Relaxed surfaces of Sc3TiZrN5 (I4mm)

Miller indices refer to the conventional cell with roughly a = 3.1 Å, c = 22.1 Å. A slab's termination, or an adsorbate's site, needn't be the most stable one. Unless it was free, the lattice is the bulk crystal's, which may come from another functional.

A (001) slab (5 N, 3 Sc, 1 Ti and 1 Zr atoms), relaxed in PBEsol with the first 2 atoms held:
10
Lattice="3.1379 0 0 0 3.1379 0 0 0 23.8411" pbc="T T F"
Sc 0 0 11.766
N 1.569 1.569 11.769
Sc 0 0 7.563
N 1.569 1.569 7.572
N 0 0 9.623
Ti 1.569 1.569 9.67
Zr 1.569 1.569 14.01
N 0 0 14.094
Sc 0 0 16.259
N 1.569 1.569 16.272

A (001) slab (5 N, 3 Sc, 1 Ti and 1 Zr atoms), relaxed in PBEsol with the first 2 atoms held:
10
Lattice="3.1379 0 0 0 3.1379 0 0 0 23.7596" pbc="T T F"
Sc 0 0 11.991
N 1.569 1.569 12.025
N 1.569 1.569 7.478
Zr 0 0 7.627
N 0 0 9.713
Sc 1.569 1.569 9.838
N 0 0 14.146
Ti 1.569 1.569 14.1
Sc 0 0 16.208
N 1.569 1.569 16.198

A (110) slab (25 N, 15 Sc, 5 Ti and 5 Zr atoms), relaxed in PBEsol:
50
Lattice="4.4376 0 0 -2.2188 11.0347 0 0 0 23.8752" pbc="T T F"
N 0 2.272 7.43
Zr 2.219 2.275 7.533
N 2.219 4.488 7.467
Sc 0 4.561 7.529
N 0 6.835 7.529
N 0 11 7.517
Sc 2.219 6.78 7.576
Sc 2.219 11.006 7.559
N 2.219 8.898 7.665
Ti 0 8.887 7.795
N 0 0.007 9.705
Zr 0 2.268 9.706
N 2.219 2.283 9.66
N 0 4.505 9.668
Sc 2.219 4.556 9.718
N 2.219 6.772 9.71
Sc 2.219 0.022 9.755
Sc 0 6.723 9.765
N 0 8.896 9.767
Ti 2.219 8.9 9.778
Sc 0 0.011 11.938
N 2.219 0.006 11.938
N 0 2.291 11.938
Zr 2.219 2.273 11.938
Sc 0 4.543 11.938
N 2.219 4.504 11.938
Sc 2.219 6.739 11.938
N 0 6.765 11.938
Ti 0 8.904 11.938
N 2.219 8.895 11.938
Sc 2.219 0.022 14.121
Sc 0 6.723 14.111
N 0 8.896 14.108
Ti 2.219 8.9 14.097
N 0 0.007 14.17
Zr 0 2.268 14.169
N 2.219 2.283 14.215
N 0 4.505 14.208
Sc 2.219 4.556 14.157
N 2.219 6.772 14.165
Ti 0 8.887 16.08
N 2.219 8.898 16.21
Zr 2.219 2.275 16.342
Sc 0 4.561 16.346
N 0 6.835 16.346
Sc 2.219 6.78 16.299
Sc 2.219 11.006 16.317
N 0 2.272 16.445
N 2.219 4.488 16.408
N 0 11 16.359

A (112) slab (25 N, 15 Sc, 5 Ti and 5 Zr atoms), relaxed in PBEsol with the first 18 atoms held:
50
Lattice="4.4376 0 0 0 11.2556 0 0 0 25.4279" pbc="T T F"
Ti 0 7.845 10.982
N 2.219 7.846 10.982
N 0 9.935 11.402
Sc 2.219 9.932 11.402
Zr 0 0.91 11.851
N 2.219 0.925 11.854
N 0 3.103 12.292
Sc 2.219 3.162 12.303
Sc 0 5.313 12.736
N 2.219 5.346 12.743
N 0 7.408 13.157
Ti 2.219 7.408 13.157
Sc 0 9.495 13.577
N 2.219 9.497 13.577
N 0 0.487 14.029
Zr 2.219 0.472 14.026
Sc 0 2.725 14.479
N 2.219 2.666 14.467
N 2.219 2.021 7.42
Zr 0 2.068 7.511
N 0 4.032 7.928
Sc 2.219 4.114 8.027
N 2.219 6.271 8.407
Sc 0 6.224 8.464
N 0 8.255 8.934
Ti 2.219 8.222 9.057
N 2.219 10.306 9.229
Sc 0 10.293 9.29
Zr 2.219 1.286 9.541
N 0 1.355 9.521
N 2.219 3.554 10.083
Sc 0 3.593 10.166
N 0 5.773 10.545
Sc 2.219 5.718 10.601
Sc 2.219 4.845 14.839
N 0 4.883 14.906
Ti 0 6.968 15.241
N 2.219 6.993 15.251
N 0 9.093 15.844
Sc 2.219 9.148 15.841
Zr 0 0.137 16.144
N 2.219 0.112 16.245
Sc 2.219 2.3 16.601
N 0 2.233 16.655
Sc 0 4.429 16.999
N 2.219 4.466 17.06
Ti 2.219 6.526 17.17
N 0 6.514 17.299
N 2.219 8.329 17.882
Sc 0 8.408 17.864
